Relaxed crystal structures

KCaBiF6 (P-6), relaxed in r2SCAN:
{"group": "P-6", "cell": {"a": 6.347, "c": 3.562}, "sites": [["K", "1a", 0, 0, 0], ["Ca", "1d", "1/3", "2/3", 0.5], ["Bi", "1e", "2/3", "1/3", 0], ["F", "3j", 0.0789, 0.4304, 0], ["F", "3k", 0.3834, 0.2843, 0.5]]}

K3Bi (Fm-3m), relaxed in r2SCAN:
{"group": "Fm-3m", "cell": {"a": 8.607}, "sites": [["Bi", "4a", 0, 0, 0], ["K", "4b", 0.5, 0.5, 0.5], ["K", "8c", 0.25, 0.25, 0.25]]}

KBiF6 (R-3), relaxed in r2SCAN:
{"group": "R-3", "cell": {"a": 7.54, "c": 7.553}, "sites": [["Bi", "3a", 0, 0, 0], ["K", "3b", 0, 0, 0.5], ["F", "18f", 0.1764, 0.2348, 0.1607]]}

KCaF3 (R-3c), relaxed in r2SCAN:
{"group": "R-3c", "cell": {"a": 6.22, "c": 14.952}, "sites": [["K", "6a", 0, 0, 0.25], ["Ca", "6b", 0, 0, 0], ["F", "18e", 0.5743, 0, 0.25]]}

KBiF4 (R-3m), relaxed in r2SCAN:
{"group": "R-3m", "cell": {"a": 4.135, "c": 20.762}, "sites": [["Bi", "3a", 0, 0, 0], ["K", "3b", 0, 0, 0.5], ["F", "6c", 0, 0, 0.1075], ["F", "6c", 0, 0, 0.3573]]}

KF3 (Pnnm), relaxed in r2SCAN:
{"group": "Pnnm", "cell": {"a": 4.461, "b": 7.257, "c": 4.203}, "sites": [["K", "2a", 0, 0, 0], ["F", "2c", 0, 0.5, 0], ["F", "4g", 0.2644, 0.3282, 0]]}
